Relaxed structures: In2Se3-oct on ZrSe2

In the stack, the two sheets are strained by up to about 3% to share a cell.

The stack (In24Se62Zr13), relaxed in r2SCAN+rVV10:
99
Lattice="13.8301 0 0 -6.9151 11.9772 0 0 0 27.3197" pbc="T T F"
Se 7.977 0.31 7.017
Se 4.256 1.23 7.017
Se 0.532 2.147 7.017
Se 10.636 3.07 7.017
Se 6.915 3.992 7.018
Se 3.195 4.914 7.016
Se -0.533 5.833 7.016
Se 9.572 6.754 7.017
Se 5.853 7.677 7.017
Se 2.127 8.601 7.016
Se -1.599 9.521 7.017
Se -5.321 10.442 7.018
Se 4.787 11.364 7.018
Zr 0 0 8.57
Zr 10.106 0.922 8.569
Zr 6.383 1.843 8.573
Zr 2.661 2.764 8.567
Zr -1.065 3.684 8.565
Zr 9.041 4.606 8.572
Zr 5.319 5.527 8.571
Zr 1.596 6.45 8.565
Zr -2.129 7.37 8.566
Zr 7.978 8.291 8.568
Zr 4.256 9.215 8.566
Zr 0.531 10.136 8.568
Zr -3.193 11.056 8.567
Se 2.129 0.616 10.121
Se 12.236 1.533 10.119
Se 8.511 2.457 10.125
Se 4.79 3.381 10.12
Se 1.07 4.301 10.103
Se -2.656 5.214 10.109
Se 7.446 6.142 10.122
Se 3.723 7.071 10.106
Se -0.004 7.983 10.099
Se -3.726 8.901 10.114
Se 6.383 9.829 10.121
Se 2.653 10.752 10.113
Se -1.07 11.669 10.117
Se 7.223 4.161 13.548
Se 0.308 0.169 13.551
Se 7.231 0.17 13.552
Se 3.765 2.162 13.552
Se 10.68 2.169 13.551
Se 0.303 4.162 13.565
Se 3.766 6.15 13.562
Se -3.152 6.166 13.559
Se 0.314 8.156 13.571
Se 7.225 8.154 13.551
Se 3.773 10.148 13.557
Se -3.145 10.155 13.555
In 2.615 0.17 14.887
In 9.531 0.17 14.888
In -0.844 2.162 14.89
In 6.074 2.166 14.887
In 2.617 4.159 14.892
In 9.529 4.161 14.888
In -0.844 6.158 14.895
In 6.077 6.157 14.889
In -4.3 8.157 14.889
In 2.62 8.154 14.894
In -0.843 10.155 14.892
In 6.076 10.15 14.888
Se 4.919 0.171 16.574
Se 11.834 0.17 16.573
Se 1.462 2.166 16.574
Se 8.376 2.166 16.574
Se -1.997 4.162 16.575
Se 4.92 4.162 16.574
Se 1.462 6.158 16.575
Se 8.377 6.158 16.574
Se -1.996 8.155 16.575
Se 4.92 8.154 16.574
Se -5.453 10.151 16.573
Se 1.461 10.151 16.575
In 4.923 0.171 19.08
In 11.836 0.171 19.08
In 1.464 2.167 19.08
In 8.379 2.167 19.08
In -1.994 4.163 19.08
In 4.922 4.162 19.08
In 1.464 6.159 19.08
In 8.379 6.159 19.08
In -1.993 8.155 19.08
In 4.921 8.155 19.08
In -5.451 10.151 19.08
In 1.464 10.152 19.08
Se 0.31 0.17 20.337
Se 7.225 0.171 20.338
Se 3.767 2.167 20.337
Se 10.683 2.167 20.337
Se 0.31 4.163 20.337
Se 7.225 4.163 20.338
Se -3.148 6.159 20.337
Se 3.768 6.159 20.337
Se 0.31 8.156 20.337
Se 7.225 8.155 20.337
Se -3.148 10.152 20.337
Se 3.768 10.151 20.337
